Relaxed structures: P63mc MoN(11-20) on P21/c MoO2(10-1)

1 cell of MoN(11-20) on 2 of MoO2(10-1), with [0001] along [101]; the film is strained by −1.2% and −2.0% in the plane and +2.1% along its normal. The learned potential PET-MAD placed the film on the substrate, for up to three pairs of terminations. DFT then relaxed up to 6 Å on each side of the interface, with the rest of the substrate held and the rest of the film rigid, and the same atoms of each slab alone.

The interface (60 Mo, 40 N and 40 O atoms), relaxed in r2SCAN+rVV10:
140
Lattice="0 5.5687 0 -9.7303 0 0 0 0 40.32" pbc="T T F"
O -7.228 3.88 6.972
O -2.363 3.88 6.972
O -6.726 1.195 7.27
O -1.861 1.195 7.27
Mo -7.285 5.237 8.291
Mo -2.42 5.237 8.291
Mo -7.229 2.646 8.437
Mo -2.364 2.646 8.437
O -8.385 1.166 9.163
O -3.52 1.166 9.163
O -8.429 3.983 9.327
O -3.564 3.983 9.327
O -5.944 5.324 9.588
O -1.079 5.324 9.588
O -5.864 2.633 9.713
O -0.999 2.633 9.713
Mo -9.72 1.041 10.698
Mo -4.855 1.041 10.698
Mo -4.906 4.136 10.819
Mo -0.041 4.136 10.819
O -8.761 2.561 11.677
O -3.896 2.561 11.677
O -8.648 5.424 11.837
O -3.783 5.424 11.837
O -6.242 1.197 12.016
O -1.377 1.197 12.016
O -6.33 4.048 12.174
O -1.464 4.048 12.174
Mo -7.336 2.472 13.077
Mo -2.471 2.472 13.077
Mo -7.26 0.005 13.24
Mo -2.395 0.005 13.24
O -3.449 3.994 14.047
O -8.314 3.995 14.058
O -8.439 1.283 14.205
O -3.576 1.282 14.197
O -5.986 2.633 14.498
O -1.124 2.63 14.508
O -5.867 5.494 14.65
O -1.01 5.495 14.661
Mo -9.677 3.908 15.507
Mo -4.8 3.908 15.496
Mo -4.869 1.46 15.651
Mo -0.009 1.456 15.66
O -8.657 5.437 16.406
O -3.792 5.436 16.4
O -8.436 2.72 16.471
O -3.572 2.718 16.451
O -6.097 4.081 17.012
O -1.233 4.073 17.034
O -6.189 1.319 17.181
O -1.311 1.306 17.208
Mo -7.368 5.378 17.86
Mo -2.513 5.361 17.861
Mo -7.26 2.913 18.093
Mo -2.381 2.895 18.147
O -3.675 1.383 18.515
O -8.503 1.378 18.555
O -8.815 4.077 18.574
O -3.961 4.06 18.566
N -1.607 2.696 20.137
N -6.529 2.641 20.225
Mo -8.085 1.212 20.446
Mo -3.24 1.237 20.377
Mo -8.122 4.093 20.356
Mo -3.271 4.108 20.377
N 0.001 5.448 20.549
N -4.88 5.502 20.516
Mo -0.892 1.298 21.496
Mo -5.644 4.047 21.55
N -4.057 2.62 21.75
Mo -5.765 1.26 21.81
N -8.94 2.685 21.753
N -7.333 5.367 21.785
N -2.484 5.481 21.771
Mo -0.878 4.079 21.86
Mo -3.261 4.039 23.136
Mo -8.082 1.282 23.168
N -1.646 2.561 23.178
N -6.512 2.77 23.183
N -4.943 5.362 23.215
N -0.071 5.54 23.224
Mo -3.324 1.256 23.317
Mo -8.225 4.064 23.291
Mo -5.702 1.278 24.53
Mo -0.801 4.036 24.55
N -8.971 2.548 24.669
N -4.113 2.752 24.671
N -2.534 5.339 24.681
N -7.407 5.537 24.69
Mo -0.98 1.254 24.765
Mo -5.829 4.057 24.783
Mo -3.317 1.284 25.957
Mo -8.183 4.036 25.965
N -6.533 2.598 26.126
N -1.67 2.725 26.107
N -0.101 5.371 26.12
N -4.966 5.5 26.12
Mo -8.208 1.253 26.268
Mo -3.34 4.066 26.262
Mo -0.778 1.282 27.493
Mo -5.604 4.029 27.504
N -2.549 0.018 27.586
N -4.096 2.517 27.572
N -8.988 2.802 27.571
N -7.394 5.311 27.587
Mo -5.848 1.248 27.671
Mo -1.022 4.069 27.657
Mo -8.169 1.283 28.913
Mo -3.306 4.04 28.922
N -1.677 2.601 29.024
N -6.539 2.721 29.024
N -4.973 5.394 29.044
N -0.115 5.487 29.035
Mo -3.346 1.256 29.207
Mo -8.212 4.065 29.203
Mo -5.691 1.283 30.43
Mo -0.822 4.038 30.436
Mo -0.992 1.251 30.498
N -8.982 2.536 30.514
N -4.118 2.783 30.52
Mo -5.859 4.069 30.501
N -2.561 5.321 30.531
N -7.428 5.566 30.529
Mo -3.341 1.267 31.875
N -6.597 2.61 31.909
N -1.733 2.709 31.91
Mo -8.202 4.051 31.869
N -4.949 5.422 31.921
N -0.08 5.47 31.92
Mo -3.341 4.052 32.249
Mo -8.204 1.265 32.251
Mo -5.76 1.247 33.181
Mo -0.943 1.282 33.154
Mo -5.799 4.028 33.154
Mo -0.888 4.063 33.174
N -4.263 2.613 33.376
N -9.129 2.705 33.373
N -7.292 5.399 33.383
N -2.424 5.492 33.383

The strained slab of P63mc MoN(11-20) alone (40 Mo and 40 N atoms), relaxed in r2SCAN+rVV10:
80
Lattice="0 5.5687 0 -9.7303 0 0 0 0 26.88" pbc="T T F"
N -6.45 2.702 6.936
N -1.585 2.73 6.936
N -9.491 5.489 6.928
N -4.626 5.511 6.928
Mo -3.174 1.294 7.097
Mo -8.035 4.139 7.1
Mo -7.918 1.356 7.174
Mo -3.053 4.075 7.174
Mo -0.678 1.324 8.052
Mo -5.544 4.109 8.052
N -2.272 0.01 8.388
Mo -5.555 1.33 8.428
N -8.817 2.719 8.387
N -3.951 2.714 8.387
Mo -0.692 4.103 8.425
N -7.135 5.426 8.389
Mo -7.925 1.34 9.737
Mo -3.059 4.093 9.737
N -9.611 0.031 9.785
N -1.472 2.628 9.778
N -6.336 2.803 9.779
N -4.746 5.401 9.788
Mo -3.143 1.302 9.895
Mo -8.007 4.13 9.893
Mo -5.48 1.329 11.128
Mo -0.609 4.101 11.124
N -7.217 0.039 11.27
N -8.783 2.602 11.253
N -3.924 2.834 11.253
N -2.348 5.396 11.267
Mo -0.782 1.318 11.361
Mo -5.658 4.113 11.362
Mo -3.13 1.342 12.551
Mo -7.996 4.093 12.559
N -6.346 2.656 12.719
N -1.484 2.782 12.7
N -9.644 5.429 12.713
N -4.779 5.558 12.713
Mo -8.021 1.311 12.861
Mo -3.153 4.124 12.855
Mo -0.592 1.339 14.086
Mo -5.417 4.087 14.097
N -2.362 0.076 14.179
N -3.909 2.575 14.165
N -8.801 2.859 14.164
N -7.207 5.368 14.18
Mo -5.661 1.305 14.264
Mo -0.836 4.127 14.25
Mo -7.982 1.341 15.506
Mo -3.119 4.097 15.515
N -1.49 2.659 15.617
N -6.352 2.779 15.618
N -9.659 5.545 15.628
N -4.786 5.452 15.637
Mo -3.159 1.314 15.8
Mo -8.025 4.123 15.796
Mo -5.504 1.34 17.023
Mo -0.635 4.096 17.029
N -7.241 0.055 17.122
Mo -0.805 1.309 17.091
N -8.795 2.594 17.107
N -3.931 2.84 17.114
Mo -5.673 4.127 17.095
N -2.375 5.379 17.124
Mo -3.154 1.325 18.468
N -6.41 2.667 18.502
N -1.546 2.767 18.504
Mo -8.016 4.109 18.462
N -9.623 5.527 18.514
N -4.762 5.479 18.514
Mo -8.017 1.323 18.844
Mo -3.155 4.11 18.842
Mo -0.756 1.34 19.747
Mo -5.612 4.085 19.747
Mo -5.573 1.305 19.775
Mo -0.701 4.12 19.768
N -4.076 2.67 19.969
N -8.942 2.763 19.966
N -7.105 5.456 19.976
N -2.238 5.55 19.976

The interface (60 Mo, 40 N and 40 O atoms), relaxed in r2SCAN+rVV10:
140
Lattice="0 5.5687 0 -9.7303 0 0 0 0 40.32" pbc="T T F"
O -7.228 3.88 6.968
O -2.363 3.88 6.968
O -6.726 1.195 7.266
O -1.861 1.195 7.266
Mo -7.285 5.237 8.287
Mo -2.42 5.237 8.287
Mo -7.229 2.646 8.433
Mo -2.364 2.646 8.433
O -8.385 1.166 9.159
O -3.52 1.166 9.159
O -8.429 3.983 9.323
O -3.564 3.983 9.323
O -5.944 5.324 9.584
O -1.079 5.324 9.584
O -5.864 2.633 9.709
O -0.999 2.633 9.709
Mo -9.72 1.041 10.694
Mo -4.855 1.041 10.694
Mo -4.906 4.136 10.815
Mo -0.041 4.136 10.815
O -8.761 2.561 11.673
O -3.896 2.561 11.673
O -8.648 5.424 11.833
O -3.783 5.424 11.833
O -6.242 1.197 12.012
O -1.377 1.197 12.012
O -6.33 4.048 12.17
O -1.464 4.048 12.17
Mo -7.336 2.472 13.073
Mo -2.471 2.472 13.073
Mo -7.26 0.005 13.236
Mo -2.395 0.005 13.236
O -3.448 3.994 14.04
O -8.316 3.995 14.054
O -8.441 1.284 14.199
O -3.576 1.284 14.194
O -5.988 2.636 14.495
O -1.131 2.628 14.509
O -5.869 5.497 14.652
O -1.014 5.495 14.659
Mo -9.681 3.902 15.507
Mo -4.794 3.913 15.488
Mo -4.868 1.465 15.65
Mo -0.008 1.453 15.653
O -3.566 2.73 16.442
O -8.661 5.426 16.401
O -3.79 5.447 16.393
O -8.43 2.714 16.46
O -6.088 4.069 17.017
O -1.238 4.091 17.03
O -6.193 1.309 17.175
O -1.304 1.328 17.22
Mo -7.374 5.351 17.848
Mo -2.513 5.398 17.865
Mo -7.251 2.905 18.092
Mo -2.386 2.92 18.144
O -8.503 1.356 18.531
O -3.682 1.416 18.508
O -3.971 4.087 18.547
O -8.812 4.043 18.569
N -1.644 2.709 20.136
N -6.569 2.615 20.208
Mo -8.252 1.229 20.405
Mo -3.222 1.227 20.397
Mo -8.112 4.105 20.381
Mo -3.351 4.103 20.354
N -0.031 5.444 20.539
N -4.908 5.505 20.512
Mo -0.944 1.307 21.534
Mo -5.743 4.057 21.488
N -4.086 2.699 21.745
Mo -5.758 1.268 21.841
N -8.964 2.639 21.77
Mo -0.896 4.077 21.85
N -2.516 5.436 21.767
N -7.377 5.451 21.759
Mo -3.425 1.265 23.177
N -1.676 2.542 23.183
N -6.536 2.796 23.174
Mo -8.291 4.069 23.189
N -4.972 5.328 23.206
N -0.105 5.562 23.217
Mo -8.098 1.282 23.286
Mo -3.239 4.058 23.278
Mo -5.755 1.278 24.479
Mo -0.886 4.05 24.49
N -4.102 2.623 24.671
N -8.96 2.712 24.677
N -7.384 5.416 24.675
N -2.524 5.485 24.679
Mo -0.881 1.268 24.794
Mo -5.754 4.058 24.785
Mo -8.286 1.258 26.021
Mo -3.461 4.079 26.032
N -4.969 0.023 26.1
N -6.515 2.521 26.114
N -1.671 2.798 26.115
N -0.076 5.307 26.099
Mo -3.216 1.292 26.199
Mo -8.042 4.039 26.186
Mo -0.882 1.256 27.412
Mo -5.747 4.073 27.42
N -8.964 2.608 27.575
N -4.098 2.737 27.575
N -2.529 5.384 27.562
N -7.397 5.51 27.581
Mo -5.721 1.286 27.723
Mo -0.859 4.042 27.716
Mo -3.4 1.25 28.939
Mo -8.271 4.079 28.946
N -1.653 2.548 29.025
N -6.522 2.784 29.028
N -4.951 5.343 29.003
N -0.089 5.555 28.997
Mo -8.107 1.298 29.166
Mo -3.234 4.033 29.163
Mo -5.753 1.258 30.373
Mo -0.885 4.074 30.371
Mo -0.784 1.285 30.508
N -4.058 2.581 30.524
N -8.923 2.753 30.527
Mo -5.653 4.044 30.512
N -7.373 5.353 30.505
N -2.506 5.55 30.499
Mo -8.161 1.275 31.888
N -6.533 2.664 31.91
N -1.67 2.663 31.909
Mo -3.298 4.059 31.884
N -0.029 5.389 31.891
N -4.895 5.51 31.89
Mo -3.279 1.276 32.221
Mo -8.141 4.057 32.219
Mo -0.806 1.263 33.135
Mo -5.68 4.078 33.135
Mo -5.723 1.287 33.187
Mo -0.866 4.053 33.179
N -9.061 2.631 33.379
N -4.196 2.698 33.377
N -2.353 5.413 33.361
N -7.221 5.488 33.365

The strained slab of P63mc MoN(11-20) alone (40 Mo and 40 N atoms), relaxed in r2SCAN+rVV10:
80
Lattice="0 5.5687 0 -9.7303 0 0 0 0 26.88" pbc="T T F"
N -6.398 2.701 6.932
N -1.533 2.746 6.935
N -9.429 5.478 6.927
N -4.562 5.538 6.928
Mo -7.88 1.353 7.122
Mo -7.934 4.14 7.148
Mo -3.019 4.095 7.131
Mo -3.07 1.308 7.15
Mo -0.602 1.329 8.044
Mo -5.47 4.118 8.046
Mo -5.478 1.33 8.417
N -8.753 2.681 8.378
N -3.889 2.764 8.381
Mo -0.612 4.116 8.413
N -7.062 5.486 8.382
N -2.192 5.532 8.383
N -9.547 0.058 9.765
Mo -7.82 1.334 9.842
Mo -3.129 1.324 9.775
N -1.4 2.601 9.77
N -6.267 2.846 9.768
Mo -8.001 4.122 9.775
Mo -2.948 4.115 9.839
N -4.679 5.389 9.763
Mo -5.471 1.329 11.073
Mo -0.603 4.119 11.077
N -7.111 5.463 11.249
N -3.804 2.68 11.265
N -8.666 2.772 11.268
N -2.251 5.55 11.258
Mo -0.585 1.331 11.374
Mo -5.455 4.114 11.364
Mo -7.995 1.316 12.62
Mo -3.17 4.138 12.63
N -4.678 0.081 12.698
N -6.224 2.58 12.712
N -1.38 2.856 12.713
N -9.516 5.365 12.697
Mo -2.926 1.351 12.797
Mo -7.751 4.098 12.784
Mo -0.592 1.314 14.01
Mo -5.456 4.131 14.018
N -7.106 0 14.179
N -8.673 2.666 14.173
N -3.807 2.796 14.173
N -2.238 5.442 14.16
Mo -5.431 1.345 14.321
Mo -0.568 4.101 14.315
Mo -3.109 1.308 15.537
Mo -7.98 4.137 15.544
N -9.529 0.045 15.595
N -1.363 2.606 15.623
N -6.232 2.842 15.626
N -4.66 5.401 15.601
Mo -7.817 1.356 15.764
Mo -2.943 4.092 15.761
Mo -5.462 1.317 16.971
Mo -0.594 4.132 16.969
N -2.215 0.039 17.097
Mo -0.494 1.343 17.106
N -3.767 2.639 17.122
N -8.633 2.811 17.126
Mo -5.362 4.102 17.11
N -7.082 5.412 17.103
N -4.604 0 18.488
Mo -7.87 1.333 18.486
N -6.242 2.722 18.508
N -1.379 2.721 18.507
Mo -3.007 4.117 18.482
N -9.468 5.447 18.489
Mo -2.988 1.334 18.819
Mo -7.85 4.115 18.817
Mo -0.515 1.322 19.733
Mo -5.389 4.136 19.733
Mo -5.432 1.345 19.785
Mo -0.576 4.112 19.777
N -8.77 2.689 19.977
N -3.905 2.756 19.975
N -6.93 5.546 19.963
N -2.062 5.471 19.959

The interface (60 Mo, 40 N and 40 O atoms), relaxed in r2SCAN+rVV10:
140
Lattice="0 5.5687 0 -9.7303 0 0 0 0 40.32" pbc="T T F"
O -7.228 3.88 6.641
O -2.363 3.88 6.641
O -6.726 1.195 6.94
O -1.861 1.195 6.94
Mo -7.285 5.237 7.96
Mo -2.42 5.237 7.96
Mo -7.229 2.646 8.106
Mo -2.364 2.646 8.106
O -8.385 1.166 8.833
O -3.52 1.166 8.833
O -8.429 3.983 8.996
O -3.564 3.983 8.996
O -5.944 5.324 9.258
O -1.079 5.324 9.258
O -5.864 2.633 9.382
O -0.999 2.633 9.382
Mo -9.72 1.041 10.367
Mo -4.855 1.041 10.367
Mo -4.906 4.136 10.488
Mo -0.041 4.136 10.488
O -8.761 2.561 11.347
O -3.896 2.561 11.347
O -8.648 5.424 11.506
O -3.783 5.424 11.506
O -6.242 1.197 11.685
O -1.377 1.197 11.685
O -6.33 4.048 11.844
O -1.464 4.048 11.844
Mo -7.336 2.472 12.746
Mo -2.471 2.472 12.746
Mo -7.26 0.005 12.91
Mo -2.395 0.005 12.91
O -8.286 3.999 13.776
O -3.411 3.991 13.807
O -8.398 1.289 13.921
O -3.502 1.29 13.942
O -5.926 2.632 14.116
O -1.097 2.624 14.139
O -5.818 5.474 14.251
O -0.99 5.512 14.291
Mo -9.721 3.93 15.188
Mo -4.828 3.925 15.199
Mo -4.876 1.421 15.302
Mo -0.006 1.433 15.278
O -8.776 5.443 16.199
O -3.896 5.439 16.21
O -8.662 2.731 16.306
O -3.77 2.68 16.378
O -6.401 1.295 16.546
O -6.346 4.065 16.537
O -1.37 4.072 16.548
O -1.183 1.346 17.024
Mo -7.303 2.691 17.673
Mo -7.318 5.461 17.677
Mo -2.464 2.916 17.768
Mo -2.378 5.35 17.84
O -3.466 1.203 18.723
Mo -0.139 1.109 18.897
O -6.58 3.962 18.946
O -3.551 4.151 18.864
O -6.557 1.421 18.95
Mo -0.166 4.043 19.345
N -8.387 5.502 19.441
N -1.502 2.52 19.465
Mo -2.714 1.216 20.576
N -8.916 2.602 20.627
N -0.919 0.027 20.719
Mo -2.463 4 20.712
Mo -7.346 1.203 20.838
Mo -7.422 4.096 20.802
N -4.088 2.694 20.949
N -5.79 5.372 20.968
Mo -4.943 1.24 21.968
Mo -0.082 4.042 21.971
N -1.703 2.618 22.147
N -6.567 2.683 22.14
N -3.273 5.474 22.112
Mo -0.018 1.273 22.224
N -8.168 5.407 22.199
Mo -4.943 4.036 22.303
Mo -2.595 4.04 23.529
Mo -7.463 1.278 23.57
N -4.125 2.531 23.649
N -8.986 2.793 23.583
N -0.845 5.334 23.59
N -5.697 0.02 23.662
Mo -2.406 1.27 23.701
Mo -7.246 4.058 23.658
Mo -0.049 1.285 24.883
Mo -4.924 4.042 24.929
N -6.554 2.603 25.071
N -1.686 2.729 25.052
N -3.256 5.376 25.065
N -8.121 5.505 25.065
Mo -4.878 1.258 25.213
Mo -0.016 4.071 25.207
Mo -2.578 1.287 26.439
Mo -7.483 4.034 26.449
N -0.807 0.023 26.531
N -8.991 2.522 26.517
N -4.099 2.807 26.516
N -5.693 5.315 26.532
Mo -7.239 1.253 26.616
Mo -2.334 4.074 26.602
Mo -4.905 1.289 27.829
Mo -0.039 4.041 27.837
N -1.689 2.603 27.998
N -6.551 2.729 27.979
N -8.121 5.376 27.992
N -3.256 5.505 27.992
Mo -0.013 1.258 28.14
Mo -4.881 4.071 28.134
Mo -7.391 1.292 29.371
N -4.117 2.531 29.435
N -8.959 2.779 29.438
Mo -2.579 4.051 29.396
N -0.819 5.332 29.443
N -5.656 0.014 29.451
Mo -2.395 1.242 29.495
Mo -7.191 4.061 29.492
Mo -0.029 1.268 30.825
Mo -4.89 4.048 30.779
N -6.492 2.626 30.948
N -1.64 2.711 30.855
Mo -0.013 4.065 30.942
N -8.122 5.454 30.854
N -3.259 5.42 30.954
Mo -4.838 1.265 31.18
Mo -2.426 1.331 32.197
N -3.999 2.735 32.233
Mo -7.372 4.114 32.225
N -5.747 5.412 32.224
Mo -7.36 1.166 32.268
N -8.901 2.652 32.29
Mo -2.358 3.96 32.311
N -0.862 5.481 32.35
Mo -0.007 4.031 33.529
Mo -9.662 1.262 33.561
N -1.529 2.625 33.67
N -8.189 5.426 33.708

The strained slab of P63mc MoN(11-20) alone (40 Mo and 40 N atoms), relaxed in r2SCAN+rVV10:
80
Lattice="0 5.5687 0 -9.7303 0 0 0 0 28" pbc="T T F"
N -1.606 2.705 6.832
Mo -0.282 1.307 6.921
Mo -9.658 4.105 6.936
N -8.246 5.488 6.878
N -8.905 2.535 8.139
Mo -2.42 1.31 8.22
Mo -7.455 4.081 8.153
N -0.915 5.37 8.18
Mo -7.28 1.198 8.331
N -4.052 2.606 8.334
Mo -2.466 3.973 8.346
N -5.76 5.324 8.311
Mo -4.99 1.236 9.447
Mo -9.727 4.01 9.528
N -6.557 2.695 9.624
N -3.291 5.484 9.613
Mo -0.036 1.235 9.67
N -1.645 2.614 9.688
Mo -4.88 4.015 9.728
N -8.134 5.348 9.685
Mo -7.35 1.231 11.003
Mo -2.578 4.014 11.012
N -4.103 2.492 11.087
N -8.945 2.712 11.086
N -0.811 5.281 11.073
N -5.661 5.524 11.108
Mo -2.357 1.214 11.16
Mo -7.235 4.013 11.174
Mo -0.046 1.241 12.388
Mo -4.876 4.004 12.379
N -6.523 2.569 12.547
N -1.655 2.695 12.528
N -3.225 5.341 12.541
N -8.09 5.471 12.541
Mo -4.848 1.224 12.689
Mo -9.716 4.037 12.683
Mo -2.547 1.252 13.914
Mo -7.452 3.999 13.925
N -8.96 2.487 13.993
N -4.068 2.772 13.992
N -5.662 5.281 14.008
N -0.776 5.558 14.007
Mo -7.208 1.218 14.092
Mo -2.303 4.04 14.078
Mo -4.874 1.254 15.305
Mo -0.008 4.006 15.313
N -1.658 2.569 15.473
N -6.52 2.695 15.455
N -8.09 5.341 15.468
N -3.225 5.471 15.468
Mo -9.713 1.224 15.616
Mo -4.851 4.037 15.609
Mo -7.36 1.257 16.847
N -4.087 2.497 16.911
N -8.928 2.745 16.914
Mo -2.548 4.016 16.872
N -0.788 5.298 16.919
N -5.625 5.548 16.927
Mo -2.364 1.207 16.971
Mo -7.16 4.026 16.968
Mo -9.729 1.233 18.3
N -1.609 2.676 18.33
Mo -4.859 4.013 18.255
N -8.092 5.419 18.33
N -6.461 2.592 18.424
Mo -9.713 4.03 18.418
N -3.228 5.385 18.43
Mo -4.807 1.23 18.656
Mo -7.329 1.132 19.744
Mo -2.395 1.296 19.672
N -3.968 2.7 19.709
Mo -7.341 4.08 19.701
N -5.716 5.377 19.7
N -8.87 2.617 19.766
Mo -2.327 3.926 19.787
N -0.831 5.446 19.826
Mo -9.631 1.228 21.037
Mo -9.706 3.996 21.005
N -1.498 2.591 21.146
N -8.158 5.392 21.183
